Relaxed surfaces of Mn3SnGe2 (P6/mmm)

Miller indices refer to the conventional cell with roughly a = 5.3 Å, c = 4.0 Å. A slab's termination, or an adsorbate's site, needn't be the most stable one. Unless it was free, the lattice is the bulk crystal's, which may come from another functional.

A (0001) slab (12 Ge, 18 Mn and 6 Sn atoms), relaxed in RPBE with the first 20 atoms held:
36
Lattice="5.3798 0 0 0 9.2735 0 0 0 24.4104" pbc="T T F"
Sn 0 0.119 5.397
Sn 2.69 4.756 5.397
Mn 1.366 2.388 5.885
Mn 4.013 2.388 5.885
Mn 0 4.627 5.922
Mn 1.323 7.025 5.885
Mn 4.056 7.025 5.885
Mn 2.69 9.264 5.922
Ge 0 3.005 7.945
Ge 2.69 7.642 7.945
Ge 2.69 1.568 7.952
Ge 0 6.204 7.952
Sn 0 0.032 9.942
Mn 2.69 0.002 9.942
Mn 1.356 2.326 9.942
Mn 4.024 2.326 9.942
Mn 0 4.639 9.942
Sn 2.69 4.669 9.942
Mn 1.334 6.963 9.942
Mn 4.046 6.963 9.942
Ge 2.69 1.546 11.972
Ge 0 3.048 11.963
Ge 0 6.183 11.972
Ge 2.69 7.684 11.963
Mn 2.69 0.016 13.977
Mn 1.352 2.369 13.984
Mn 4.028 2.369 13.984
Mn 0 4.653 13.977
Mn 1.338 7.005 13.984
Mn 4.042 7.005 13.984
Sn 0 0.07 14.11
Sn 2.69 4.707 14.11
Ge 2.69 1.547 16.017
Ge 0 6.183 16.017
Ge 0 3.093 16.064
Ge 2.69 7.73 16.064

A (0001) slab with H added as an adsorbate (24 Ge, 1 H, 36 Mn and 12 Sn atoms, net moment 0.5 μB), relaxed in RPBE with the first 32 atoms held:
73
Lattice="5.3798 9.2735 0 -5.3798 9.2735 0 0 0 24.4104" pbc="T T F"
Ge 0 3.097 5.847
Ge -2.69 7.733 5.847
Ge 2.69 7.733 5.847
Ge 0 12.37 5.847
Ge 0 6.173 5.89
Ge -2.69 10.81 5.89
Ge 2.69 10.81 5.89
Ge 0 15.447 5.89
Sn 0 0.065 7.795
Sn -2.69 4.702 7.795
Sn 2.69 4.702 7.795
Sn 0 9.338 7.795
Mn -1.352 2.364 7.921
Mn 1.352 2.364 7.921
Mn 0 4.653 7.94
Mn -4.042 7 7.921
Mn -1.338 7 7.921
Mn 1.338 7 7.921
Mn 4.042 7 7.921
Mn -2.69 9.29 7.94
Mn 2.69 9.29 7.94
Mn -1.352 11.637 7.921
Mn 1.352 11.637 7.921
Mn 0 13.926 7.94
Ge 0 3.028 9.942
Ge 0 6.196 9.942
Ge -2.69 7.665 9.942
Ge 2.69 7.665 9.942
Ge -2.69 10.833 9.942
Ge 2.69 10.833 9.942
Ge 0 12.302 9.942
Ge 0 15.47 9.942
Sn 0 0.032 11.966
Mn 0 4.637 11.981
Sn -2.69 4.671 11.983
Sn 2.69 4.667 11.967
Mn -1.333 6.966 11.971
Mn 1.332 6.962 11.961
Mn -2.69 9.272 11.962
Sn 0 9.306 11.966
Mn 2.69 9.272 11.974
Mn -4.018 11.595 11.952
Mn -1.361 11.595 11.952
Mn 1.356 11.599 11.971
Mn 4.024 11.599 11.971
Mn 0 13.91 11.981
Mn -1.332 16.235 11.961
Mn 1.333 16.239 11.971
Ge -2.69 10.827 13.946
Ge 0.029 2.995 13.965
Ge 0.005 6.21 13.958
Ge 2.69 7.634 13.961
Ge -2.69 7.675 13.975
Ge 2.69 10.838 13.958
Ge -0.029 12.268 13.965
Ge -0.005 15.484 13.958
Mn -1.359 2.379 16.015
Mn 1.367 2.381 16.025
Mn 0.004 4.617 15.979
Mn -4.056 7.02 16.014
Mn -1.323 7.02 16.014
Mn 1.323 7.014 16.02
Mn 4.057 7.014 16.02
Mn -2.69 9.275 16.034
Mn 2.69 9.251 15.972
Mn -1.367 11.654 16.025
Mn 1.359 11.653 16.015
Mn -0.004 13.89 15.979
Sn -0.012 0.108 16.483
Sn -2.69 4.75 16.496
Sn 2.69 4.76 16.505
Sn 0.012 9.382 16.483
H -2.691 10.854 16.968

A (0001) slab with Cl added as an adsorbate (1 Cl, 24 Ge, 36 Mn and 12 Sn atoms, net moment 0.6 μB), relaxed in RPBE with the first 32 atoms held:
73
Lattice="5.3798 9.2735 0 -5.3798 9.2735 0 0 0 24.4104" pbc="T T F"
Ge 0 3.097 5.847
Ge -2.69 7.733 5.847
Ge 2.69 7.733 5.847
Ge 0 12.37 5.847
Ge 0 6.173 5.89
Ge -2.69 10.81 5.89
Ge 2.69 10.81 5.89
Ge 0 15.447 5.89
Sn 0 0.065 7.795
Sn -2.69 4.702 7.795
Sn 2.69 4.702 7.795
Sn 0 9.338 7.795
Mn -1.352 2.364 7.921
Mn 1.352 2.364 7.921
Mn 0 4.653 7.94
Mn -4.042 7 7.921
Mn -1.338 7 7.921
Mn 1.338 7 7.921
Mn 4.042 7 7.921
Mn -2.69 9.29 7.94
Mn 2.69 9.29 7.94
Mn -1.352 11.637 7.921
Mn 1.352 11.637 7.921
Mn 0 13.926 7.94
Ge 0 3.028 9.942
Ge 0 6.196 9.942
Ge -2.69 7.665 9.942
Ge 2.69 7.665 9.942
Ge -2.69 10.833 9.942
Ge 2.69 10.833 9.942
Ge 0 12.302 9.942
Ge 0 15.47 9.942
Sn 0.002 0.032 11.968
Mn -1.347 2.329 11.978
Mn 0.003 4.628 11.986
Sn -2.69 4.67 11.99
Sn 2.69 4.665 11.966
Mn -1.337 6.967 11.969
Mn 1.331 6.96 11.952
Mn -2.69 9.278 11.979
Sn -0.002 9.306 11.968
Mn 2.69 9.277 11.957
Mn -4.013 11.591 11.956
Mn -1.367 11.591 11.956
Mn 1.347 11.602 11.978
Mn -0.003 13.901 11.986
Mn -1.331 16.234 11.952
Mn 1.337 16.24 11.969
Ge -0.003 6.208 13.948
Ge 2.69 7.657 13.939
Ge 2.69 10.838 13.943
Ge 0.003 15.482 13.948
Ge 0.075 2.98 13.989
Ge -2.69 7.67 13.981
Ge -2.69 10.851 13.992
Ge -0.075 12.254 13.989
Mn 2.69 9.265 15.928
Mn -1.37 2.385 15.983
Mn -0.004 4.634 15.98
Mn -4.06 7.021 16.011
Mn -1.319 7.021 16.011
Mn 1.322 7.023 15.963
Mn 4.057 7.023 15.963
Mn 1.37 11.659 15.983
Mn 0.004 13.907 15.98
Mn 1.345 2.399 16.123
Mn -2.69 9.259 16.097
Mn -1.345 11.672 16.123
Sn 2.69 4.811 16.406
Sn 0.059 9.372 16.353
Sn 5.321 9.372 16.353
Sn -2.69 4.749 16.493
Cl -2.69 10.888 18.018

A (0001) slab (24 Ge, 36 Mn and 12 Sn atoms), relaxed in RPBE with the first 32 atoms held:
72
Lattice="5.3798 9.2735 0 -5.3798 9.2735 0 0 0 24.4104" pbc="T T F"
Ge 0 3.097 5.847
Ge -2.69 7.733 5.847
Ge 2.69 7.733 5.847
Ge 0 12.37 5.847
Ge 0 6.173 5.89
Ge -2.69 10.81 5.89
Ge 2.69 10.81 5.89
Ge 0 15.447 5.89
Sn 0 0.065 7.795
Sn -2.69 4.702 7.795
Sn 2.69 4.702 7.795
Sn 0 9.338 7.795
Mn -1.352 2.364 7.921
Mn 1.352 2.364 7.921
Mn 0 4.653 7.94
Mn -4.042 7 7.921
Mn -1.338 7 7.921
Mn 1.338 7 7.921
Mn 4.042 7 7.921
Mn -2.69 9.29 7.94
Mn 2.69 9.29 7.94
Mn -1.352 11.637 7.921
Mn 1.352 11.637 7.921
Mn 0 13.926 7.94
Ge 0 3.028 9.942
Ge 0 6.196 9.942
Ge -2.69 7.665 9.942
Ge 2.69 7.665 9.942
Ge -2.69 10.833 9.942
Ge 2.69 10.833 9.942
Ge 0 12.302 9.942
Ge 0 15.47 9.942
Sn 0.001 0.03 11.971
Mn 0 4.637 11.977
Sn -2.69 4.666 11.972
Sn 2.69 4.667 11.968
Mn -1.332 6.96 11.962
Mn 1.331 6.96 11.963
Mn -2.69 9.276 11.978
Sn -0.001 9.303 11.971
Mn 2.69 9.273 11.975
Mn -4.021 11.597 11.962
Mn -1.359 11.597 11.962
Mn 1.357 11.596 11.964
Mn 4.022 11.596 11.964
Mn 0 13.91 11.977
Mn -1.331 16.234 11.963
Mn 1.332 16.233 11.962
Ge 0.004 3.003 13.963
Ge -0.003 6.212 13.956
Ge -2.69 7.639 13.963
Ge 2.69 7.64 13.962
Ge 2.69 10.843 13.956
Ge -2.69 10.857 13.958
Ge -0.004 12.276 13.963
Ge 0.003 15.486 13.956
Mn -1.369 2.389 16.014
Mn 1.366 2.386 16.03
Mn -0.001 4.629 15.982
Mn -4.058 7.025 16.022
Mn -1.321 7.025 16.022
Mn 1.32 7.025 16.017
Mn 4.06 7.025 16.017
Mn -2.69 9.265 15.979
Mn 2.69 9.266 15.985
Mn -1.366 11.66 16.03
Mn 1.369 11.662 16.014
Mn 0.001 13.903 15.982
Sn -0.002 0.119 16.517
Sn -2.69 4.756 16.516
Sn 2.69 4.759 16.502
Sn 0.002 9.392 16.517
